Relaxed crystal structures

CaScH5 (C2/c), relaxed in r2SCAN:
{"group": "C2/c", "cell": {"a": 3.888, "b": 14.187, "c": 5.082, "beta": 92.62}, "sites": [["Ca", "4e", 0, 0.1741, 0.25], ["Sc", "4e", 0, 0.4254, 0.25], ["H", "4e", 0, 0.8739, 0.25], ["H", "8f", 0.0036, 0.3141, 0.0073], ["H", "8f", 0.229, 0.463, 0.5953]]}

BaLaH5 (I41md), relaxed in r2SCAN:
{"group": "I4_1md", "cell": {"a": 5.997, "c": 11.272}, "sites": [["Ba", "4a", 0, 0, 0], ["La", "4a", 0, 0, 0.4693], ["H", "4a", 0, 0, 0.2446], ["H", "16c", 0.2142, 0.2178, 0.6143]]}

SrLaH5 (I41md), relaxed in r2SCAN:
{"group": "I4_1md", "cell": {"a": 5.737, "c": 11.137}, "sites": [["Sr", "4a", 0, 0, 0], ["La", "4a", 0, 0, 0.4693], ["H", "4a", 0, 0, 0.2438], ["H", "16c", 0.2182, 0.2656, 0.8616]]}

LaMgH5 (Cmcm), relaxed in r2SCAN:
{"group": "Cmcm", "cell": {"a": 4.414, "b": 12.598, "c": 4.969}, "sites": [["La", "4c", 0, 0.146, 0.25], ["Mg", "4c", 0, 0.4239, 0.25], ["H", "4c", 0, 0.8541, 0.25], ["H", "8e", 0.2366, 0, 0], ["H", "8f", 0, 0.3165, 0.5164]]}

CaGaH5 (P21), relaxed in r2SCAN:
{"group": "P2_1", "cell": {"a": 6.561, "b": 4.325, "c": 6.687, "beta": 102.96}, "sites": [["Ca", "2a", 0.1729, 0, 0.1726], ["Ga", "2a", 0.2864, 0.2458, 0.7019], ["H", "2a", 0.0815, 0.4483, 0.632], ["H", "2a", 0.1269, 0.4994, 0.0809], ["H", "2a", 0.2577, 0.9857, 0.8576], ["H", "2a", 0.3356, 0.0785, 0.5066], ["H", "2a", 0.4764, 0.4629, 0.7966]]}

MgGaH5 (Pnma), relaxed in r2SCAN:
{"group": "Pnma", "cell": {"a": 6.948, "b": 6.536, "c": 7.407}, "sites": [["Mg", "4c", 0.1243, 0.25, 0.2482], ["Ga", "4c", 0.3753, 0.25, 0.8635], ["H", "4c", 0.0639, 0.25, 0.5156], ["H", "4c", 0.1865, 0.25, 0.9825], ["H", "4c", 0.3738, 0.25, 0.3204], ["H", "8d", 0.1223, 0.5565, 0.2361]]}

H10B2N2 (Pc), relaxed in r2SCAN:
{"group": "Pc", "cell": {"a": 7.252, "b": 4.481, "c": 7.569, "beta": 120.98}, "sites": [["N", "2a", 0, 0.25, 0], ["N", "2a", 0.4066, 0.2532, 0.2712], ["H", "2a", 0.0259, 0.1807, 0.886], ["H", "2a", 0.1402, 0.2477, 0.346], ["H", "2a", 0.1797, 0.128, 0.7234], ["H", "2a", 0.411, 0.4799, 0.2626], ["H", "2a", 0.4418, 0.1745, 0.1652], ["H", "2a", 0.5631, 0.2522, 0.623], ["H", "2a", 0.6008, 0.1203, 0.9988], ["H", "2a", 0.7665, 0.2494, 0.5196], ["H", "2a", 0.8551, 0.163, 0.9675], ["H", "2a", 0.9805, 0.4757, 0.9876], ["B", "2a", 0.1822, 0.1434, 0.2229], ["B", "2a", 0.5962, 0.1526, 0.4924]]}

BaAlH5 (Pmn21), relaxed in r2SCAN:
{"group": "Pmn2_1", "cell": {"a": 5.043, "b": 8.732, "c": 4.463}, "sites": [["Ba", "2a", 0, 0.1623, 0], ["Al", "2a", 0, 0.6366, 0.0874], ["H", "2a", 0, 0.4633, 0.9689], ["H", "2a", 0, 0.6577, 0.4509], ["H", "2a", 0, 0.9797, 0.4933], ["H", "4b", 0.2397, 0.2675, 0.485]]}
